Relaxed surfaces of PtZn4 (Cm)

Miller indices refer to the conventional cell with roughly a = 5.1 Å, b = 17.1 Å, c = 5.0 Å, beta = 99.2°. A slab's termination, or an adsorbate's site, needn't be the most stable one. Unless it was free, the lattice is the bulk crystal's, which may come from another functional.

A (010) slab (6 Pt and 24 Zn atoms), relaxed in r2SCAN with the first 14 atoms held:
30
Lattice="5.0353 0 0 -0.8087 5.053 0 0 0 29.7123" pbc="T T F"
Zn 3.315 3.387 11.524
Zn 0.732 1.658 11.67
Pt 3.26 0.821 11.781
Zn 1.493 4.007 13.411
Zn 4.007 4.925 13.677
Zn 4.411 2.398 13.775
Zn 1.898 1.48 14.041
Pt 2.856 3.348 15.671
Zn 0.327 4.185 15.782
Zn 3.719 0.861 15.928
Zn 1.21 1.729 16.652
Pt 0 0 18.007
Zn 3.866 2.479 18.007
Zn 1.74 4.233 18.007
Zn 0.723 1.448 7.253
Zn 3.119 3.364 7.296
Pt 3.232 0.792 7.456
Zn 0.653 4.087 7.554
Pt -0.38 2.6 9.367
Zn 2.153 1.817 9.538
Zn 3.612 5.033 9.532
Zn 0.926 4.276 10.621
Zn 1.2 1.681 19.449
Zn 3.685 0.84 20.119
Zn 0.333 4.134 20.153
Pt 2.882 3.32 20.36
Zn 1.933 1.556 22.156
Zn 4.519 2.48 22.293
Zn 4.069 5.022 22.34
Zn 1.54 4.134 22.505

A (021) slab (9 Pt and 36 Zn atoms), relaxed in r2SCAN with the first 15 atoms held:
45
Lattice="5.1173 0 0 -1.7629 9.9004 0 0 0 25.729" pbc="T T F"
Zn -0.721 5.29 11.41
Zn -1.397 9.774 11.584
Zn 0.726 2.488 11.803
Pt 0.296 7.741 11.839
Zn 2.925 0.419 11.901
Pt 1.763 4.907 12.069
Zn 2.821 7.288 12.107
Zn 3.279 2.998 12.659
Pt 4.617 1.205 13.793
Zn 3.279 5.34 14.019
Zn 0.726 6.336 14.038
Zn -0.888 8.685 13.989
Zn 1.671 8.77 14.039
Zn 0.55 3.708 14.134
Zn 2.025 1.197 14.319
Zn 0.134 7.791 7.251
Zn 1.336 2.318 7.395
Zn -1.553 9.819 7.405
Zn 3.81 2.743 7.541
Zn 1.799 4.906 7.574
Pt 2.822 0.257 7.696
Pt 2.59 7.4 7.811
Zn -0.902 5.493 8.048
Pt 0.287 3.721 9.439
Zn -0.972 7.919 9.681
Zn 1.683 1.278 9.757
Zn 4.249 1.375 9.786
Zn 1.314 6.198 9.822
Zn 1.644 8.819 9.801
Zn 2.843 3.714 10.005
Zn 3.599 2.756 15.727
Zn 2.94 7.294 15.905
Pt -0.507 5.277 16.095
Zn 0.382 7.886 16.15
Zn 3.324 9.892 16.107
Zn 2.008 4.832 16.318
Pt 1 2.429 16.418
Zn 2.239 0.607 17.585
Pt 2.025 8.601 18.054
Zn 4.558 1.283 18.297
Zn -0.132 3.887 18.293
Zn 0.845 6.28 18.308
Zn 2.561 3.262 18.385
Zn 3.34 6.093 18.389
Zn -0.625 8.405 18.606

A (041) slab (12 Pt and 48 Zn atoms), relaxed in r2SCAN with the first 23 atoms held:
60
Lattice="5.1173 0 0 -0.9672 13.1218 0 0 0 27.3246" pbc="T T F"
Zn 2.467 8.591 11.28
Zn 2.311 12.944 11.329
Pt 1.763 1.818 11.398
Pt 3.65 10.878 11.813
Pt 0.296 4.572 12.109
Zn 2.821 4.056 12.214
Zn 1.058 10.697 12.308
Zn 3.72 6.576 12.534
Zn 0.55 0.009 12.955
Zn 1.162 6.987 13.012
Zn 3.279 1.589 13.382
Zn 4.08 8.974 13.598
Zn 0.726 2.524 13.727
Zn 2.633 11.75 14.144
Zn 1.671 4.823 14.524
Zn 4.23 4.759 14.45
Zn 1.516 9.176 14.573
Pt 0 11.172 14.642
Pt 2.854 7.11 15.057
Pt 4.617 0.804 15.353
Zn 2.025 0.288 15.458
Zn 0.262 6.929 15.552
Zn 2.925 2.808 15.778
Zn 1.492 3.464 7.332
Zn 0.083 5.971 7.594
Zn 4.063 3.594 7.918
Pt 2.584 5.584 8.23
Zn 0.734 12.44 8.192
Zn 3.279 12.402 8.351
Zn 3.473 7.984 8.465
Pt 0.349 1.586 8.671
Zn 2.057 10.213 8.667
Zn 2.896 1.466 8.829
Pt 0.917 7.962 8.985
Zn -0.506 10.237 9.222
Zn 1.361 3.81 9.829
Zn 4.374 5.853 10.089
Zn -0.315 12.762 10.479
Zn 1.828 6.198 10.636
Zn 4.362 2.408 10.894
Zn -0.099 8.591 11.232
Zn 4.031 9.26 16.24
Zn 0.443 2.952 16.45
Zn 1.272 10.75 16.748
Zn 3.731 11.862 16.763
Zn 3.58 5.256 16.852
Zn 1.907 8.018 17.304
Zn 1.044 5.417 17.388
Zn 3.852 1.246 17.971
Pt 4.54 7.417 18.035
Pt 2.34 3.432 18.268
Pt 2.956 10.05 18.55
Zn 1.303 1.2 18.784
Zn -0.217 3.521 19.053
Zn 0.361 9.63 19.075
Zn 1.664 12.141 19.063
Zn -0.888 12.182 19.267
Zn 3.289 5.458 19.57
Zn 2.615 7.877 19.823
Zn 0.757 6.052 19.876

A (11-1) slab (9 Pt and 36 Zn atoms), relaxed in r2SCAN with the first 17 atoms held:
45
Lattice="6.5877 0 0 1.6785 8.7765 0 0 0 25.6188" pbc="T T F"
Zn 4.599 4.543 10.878
Zn 6.524 0.157 10.974
Zn 2.558 6.531 11.511
Zn 4.543 2.022 11.821
Zn 4.599 8.598 11.792
Pt 2.595 3.94 12.386
Zn 6.885 4.946 12.384
Zn 0.548 2.247 12.479
Pt 4.783 6.227 12.858
Zn 6.885 7.588 12.98
Pt 2.595 8.496 13.414
Zn 2.865 1.693 13.727
Zn 4.846 3.742 13.762
Zn 5.457 1.208 14.224
Zn 2.577 5.925 14.199
Zn 1.242 3.693 14.645
Zn 4.846 8.083 14.741
Zn 1.478 5.045 7.441
Zn 1.354 2.594 7.939
Zn 5.927 7.339 8.004
Zn 6.266 0.683 8.069
Zn 3.734 5.921 8.31
Zn 3.944 3.132 8.52
Zn 3.66 8.643 8.729
Pt 5.929 4.861 8.759
Pt 1.648 7.069 9.075
Pt 4.245 0.591 9.625
Zn 6.198 2.544 9.886
Zn 1.601 4.57 10.056
Zn 2.25 2.056 10.414
Zn 6.074 6.811 10.557
Zn 5.877 5.698 15.205
Zn 1.157 1.195 15.521
Zn 7.9 7.711 15.539
Pt 5.819 3.08 16.126
Zn 3.74 1.439 16.409
Pt 1.549 5.341 16.592
Zn 3.612 3.943 16.888
Pt 5.849 7.706 17.112
Zn 3.686 6.448 17.377
Zn 5.984 0.913 17.545
Zn 1.409 2.831 17.459
Zn 5.919 5.139 17.754
Zn 2.013 0.175 17.869
Zn 1.484 7.337 18.245

A (001) slab (9 Pt and 36 Zn atoms), relaxed in r2SCAN with the first 18 atoms held:
45
Lattice="5.1173 0 0 2.5586 8.5614 0 0 0 28.899" pbc="T T F"
Zn 1.671 4.232 11.845
Zn 4.23 4.33 11.845
Pt 4.322 0 12.082
Zn 3.285 2.225 13.067
Zn 5.843 6.336 13.067
Zn 0.72 1.354 13.55
Zn 3.279 7.207 13.55
Zn 5.483 3.966 14.19
Zn 2.925 4.596 14.19
Zn 3.109 0 14.47
Pt 2.059 2.335 15.431
Pt 4.617 6.226 15.431
Zn 4.584 2.078 15.891
Zn 2.025 6.483 15.891
Zn 1.042 0 16.291
Zn 5.993 4.232 16.817
Zn 3.434 4.33 16.817
Pt 3.526 0 17.054
Pt 5.067 0 7.504
Zn 1.852 1.393 8.274
Zn 4.519 2.324 8.288
Zn 1.961 6.237 8.288
Zn 4.41 7.169 8.274
Zn 1.264 3.95 9.138
Zn 3.823 4.611 9.138
Zn 3.766 0 9.568
Pt 2.895 2.33 10.451
Pt 5.453 6.232 10.451
Zn 5.438 2.099 10.947
Zn 2.88 6.463 10.947
Zn 1.833 0 11.385
Zn 2.463 2.174 18.077
Zn 5.022 6.388 18.077
Zn 5.003 1.376 18.535
Zn 2.445 7.186 18.535
Zn 4.647 3.948 19.058
Zn 2.088 4.613 19.058
Zn 2.555 0 19.796
Pt 1.246 2.328 20.404
Pt 3.804 6.233 20.404
Zn 0.227 0 20.93
Zn 3.757 2.037 20.996
Zn 6.315 6.524 20.996
Zn 2.581 4.254 21.563
Zn 5.14 4.307 21.563

A (130) slab (9 Pt and 36 Zn atoms), relaxed in r2SCAN with the first 18 atoms held:
45
Lattice="5.0353 0 0 -1.213 11.4344 0 0 0 25.4992" pbc="T T F"
Zn 1.293 9.063 10.653
Zn 3.819 10.18 10.822
Zn -0.124 5.914 10.893
Zn 2.389 6.722 11.404
Zn 1.698 4.09 11.681
Zn 0.527 1.42 11.8
Pt 3.013 1.963 12.414
Zn -0.528 8.06 12.367
Pt 0.43 10.519 12.685
Zn 4.224 4.123 12.81
Zn 1.985 8.47 13.231
Zn 2.937 11.156 13.239
Pt 0.834 5.931 13.373
Zn 3.341 6.403 14.072
Zn 1.844 3.607 14.27
Zn 1.698 0.978 14.436
Zn 4.224 2.095 14.606
Zn -0.933 9.263 14.677
Zn 0.77 3.051 7.412
Zn 3.375 3.125 7.662
Zn 2.51 0.682 7.885
Zn -0.273 5.253 8.183
Zn 0.033 9.654 8.23
Zn -0.019 0.763 8.527
Pt 2.528 10.038 8.688
Zn 3.519 7.597 8.798
Pt 1.029 7.266 8.973
Zn 2.305 5.04 9.159
Pt 1.623 2.455 9.706
Zn 4.153 3.164 10.277
Zn 2.763 0.257 10.53
Zn 1.591 10.123 15.172
Zn -0.231 4.727 15.543
Zn 1.055 7.417 15.453
Pt 2.312 5.223 16.277
Zn 4.827 0.071 16.392
Pt 0.896 2.4 16.44
Zn 3.486 7.347 16.884
Zn 3.386 2.794 17.075
Pt 0.051 9.255 17.071
Zn 2.225 0.315 17.219
Zn 2.536 9.56 17.678
Zn 0.835 6.887 17.957
Zn 0.938 4.21 18.194
Zn 3.767 5.206 18.368

A (061) slab (15 Pt and 60 Zn atoms), relaxed in r2SCAN with the first 27 atoms held:
75
Lattice="5.1173 0 0 -0.1715 17.1985 0 0 0 25.6536" pbc="T T F"
Zn 4.396 0.612 10.645
Pt 4.446 13.081 10.667
Zn 1.522 4.516 10.97
Pt 1.592 17.148 11.025
Zn 1.957 9.034 11.11
Zn 1.854 12.81 11.118
Zn 5.025 6.574 12.102
Zn 4.876 10.874 12.06
Zn 2.821 1.993 12.248
Pt 0.296 2.52 12.242
Zn 2.467 6.623 12.187
Zn 0.379 15.078 12.213
Zn 3.107 16.549 12.93
Zn 3.72 4.408 13.038
Pt 3.65 8.769 13.142
Zn 2.311 10.889 13.056
Zn 3.429 13.498 13.12
Zn 0.726 0.203 13.445
Pt 0.796 12.836 13.5
Zn 1.162 4.722 13.585
Zn 1.058 8.498 13.593
Zn 4.08 6.562 14.535
Zn 4.23 2.262 14.577
Zn 1.671 2.311 14.662
Zn 4.7 10.766 14.688
Zn 1.854 14.879 14.723
Pt 4.446 15.406 14.717
Zn 1.503 2.277 7.323
Zn 4.268 10.773 7.263
Zn 2.862 13.063 7.367
Zn 1.511 15.312 7.408
Zn 2.172 6.467 7.496
Pt 1.702 10.847 7.52
Zn 4.055 15.261 7.515
Zn 4.083 2.334 7.805
Zn 0.378 8.592 7.989
Zn 0.293 13.021 8.032
Zn 0.099 4.766 8.238
Pt 0.334 0.239 8.268
Zn 2.926 8.731 8.352
Zn 2.885 0.093 8.473
Pt 2.608 4.24 8.492
Zn 3.688 6.347 9.69
Zn 0.381 15.241 9.716
Pt 1.114 6.846 9.819
Zn 0.633 10.943 9.759
Zn 3.176 11.012 9.779
Zn 1.424 2.201 9.853
Zn 4.04 3.636 10.456
Zn 2.976 15.132 10.452
Zn 4.512 8.711 10.56
Zn 3.085 0.144 15.479
Zn 1.556 6.614 15.461
Zn 2.577 9.194 15.516
Zn 2.016 11.996 15.47
Pt 2.888 4.441 15.564
Zn 4.488 13.125 15.718
Zn 0.553 0.273 15.951
Zn 0.323 4.138 15.977
Pt -0.001 8.517 16.095
Pt 3.633 11.008 17.119
Zn 3.745 6.52 17.191
Zn 3.48 15.234 17.298
Zn 3.557 2.459 17.435
Zn 1.011 10.468 17.547
Zn 0.924 15.141 17.835
Pt 2.225 0.231 17.894
Zn 3.058 8.742 18.049
Zn 2.285 12.942 17.995
Zn 1.063 7.024 18.061
Zn 4.873 12.93 18.248
Zn 4.736 0.141 18.324
Pt 4.904 4.572 18.319
Zn 2.295 4.71 18.257
Zn 1.04 2.389 18.353

A (24-1) slab (15 Pt and 60 Zn atoms), relaxed in r2SCAN with the first 22 atoms held:
75
Lattice="10.4532 0 0 3.5985 9.9181 0 0 0 23.7383" pbc="T T F"
Zn 8.468 7.05 10.325
Zn 4.575 8.857 11.312
Zn 7.287 1.006 11.397
Pt 4.58 1.397 11.393
Zn 8.377 4.221 11.524
Zn 3.291 3.711 11.621
Pt 11.025 3.761 11.584
Zn 12.384 8.43 11.62
Zn 6.36 5.914 11.681
Zn 10.687 6.245 11.655
Zn 1.987 1.369 11.837
Zn 3.707 6.357 11.789
Pt 9.79 8.582 11.807
Zn 9.833 1.426 11.936
Zn 7.166 8.915 11.853
Zn 5.848 3.299 12.426
Zn 1.954 5.105 13.413
Zn 8.265 7.172 13.498
Pt 5.558 7.564 13.494
Zn 5.757 0.469 13.625
Pt 8.405 0.009 13.685
Zn 4.27 9.877 13.722
Zn 4.073 3.497 6.869
Zn 5.081 1.201 7.166
Zn 11.802 3.839 7.191
Zn 5.671 5.495 7.287
Zn 3.161 5.896 7.347
Zn 12.397 8.494 7.306
Zn 7.228 9 7.348
Zn 10.209 1.44 7.352
Pt 2.323 1.493 7.492
Zn 6.883 3.271 7.509
Pt 9.79 8.764 7.453
Zn 7.679 0.889 7.631
Zn 8.529 6.578 7.602
Pt 11.129 6.242 7.692
Zn 4.633 9.09 7.728
Zn 9.8 4.648 9.14
Zn 5.977 7.431 9.244
Zn 3.623 2.679 9.292
Pt 7.217 5.111 9.324
Pt 3.277 7.518 9.446
Zn 0.882 2.249 9.548
Zn 9.503 0.046 9.578
Pt 8.672 2.393 9.562
Zn 11.011 7.935 9.556
Zn 9.055 9.806 9.576
Zn 2.747 0.131 9.677
Zn 1.937 5.139 9.731
Zn 4.568 5.103 9.693
Zn 6.136 2.824 9.898
Zn 3.637 2.081 13.745
Zn 8.107 2.503 13.665
Zn 9.767 4.618 13.664
Zn 1.034 2.571 13.912
Pt 7.143 4.828 13.939
Zn 4.54 5.17 13.92
Zn 2.937 7.528 13.914
Zn 10.778 7.728 14.172
Zn 6.57 9.217 15.133
Pt 2.947 3.83 15.512
Zn 9.74 1.482 15.64
Zn 5.615 3.361 15.61
Pt 9.413 6.141 15.632
Pt 4.602 1.044 15.842
Zn 7.158 1.155 15.868
Zn 12.08 6.126 15.886
Zn 6.781 6.512 15.863
Zn 8.339 3.763 16.021
Zn 4.542 7.862 16.04
Zn 12.734 8.919 15.97
Zn 2.01 1.495 16.052
Zn 10.865 3.908 16.139
Zn 8.99 8.59 16.084
Zn 4.369 5.504 16.7

A (13-1) slab (12 Pt and 48 Zn atoms), relaxed in r2SCAN with the first 21 atoms held:
60
Lattice="6.5877 0 0 -1.5522 10.3373 0 0 0 26.9234" pbc="T T F"
Pt 5.952 1.886 11.533
Zn -0.672 4.618 11.663
Zn 3.654 2.823 11.898
Zn 4.972 7.051 12.038
Zn 4.67 9.642 11.963
Zn 0.674 9.009 12.25
Zn 1.615 1.2 12.743
Zn 1.368 6.44 12.678
Pt 1.552 3.844 12.806
Zn 3.654 5.067 13.416
Zn 4.599 0.833 13.547
Zn 2.991 8.479 13.507
Zn 5.934 3.073 13.945
Pt -0.635 5.754 14.151
Zn -1.004 8.449 14.202
Pt 1.043 10.059 14.732
Zn 2.558 2.453 14.862
Zn 0.297 0.659 15.097
Zn 1.615 4.886 15.237
Zn 1.313 7.478 15.162
Zn 3.905 6.845 15.448
Zn 4.519 5.401 7.147
Zn 4.939 2.994 7.187
Zn 0.806 2.421 7.668
Zn -0.058 7.589 7.878
Pt -0.429 10.127 8.027
Zn 0.344 4.995 8.074
Zn 3.093 1.465 8.353
Pt 2.73 4.03 8.395
Zn 2.433 6.621 8.526
Zn 1.843 9.235 8.745
Zn 5.553 0.885 8.775
Zn 4.443 8.591 9.106
Pt 4.901 6.053 9.571
Zn 4.91 3.396 9.683
Zn 1.209 3.172 10.268
Zn 1.352 0.474 10.372
Zn 0.447 7.04 10.358
Zn 2.792 5.207 10.797
Zn 3.941 0.299 10.911
Pt 2.735 7.936 10.93
Zn 4.578 4.256 15.867
Pt 4.777 1.65 16.024
Zn 3.201 9.369 16.054
Zn 0.306 2.925 16.518
Zn -0.342 6.273 16.675
Zn -0.246 8.929 16.7
Zn 2.519 0.937 17.06
Pt 2.617 3.615 17.404
Zn 2.217 6.295 17.639
Pt 4.316 7.872 17.859
Zn 5.741 0.195 18.266
Zn 4.469 5.312 18.373
Zn 4.945 2.791 18.476
Zn 0.449 4.561 18.579
Zn 0.996 2.054 18.936
Zn -0.014 7.287 18.985
Zn 2.201 8.644 18.955
Pt -0.036 9.882 19.013
Zn 3.528 0.951 19.504
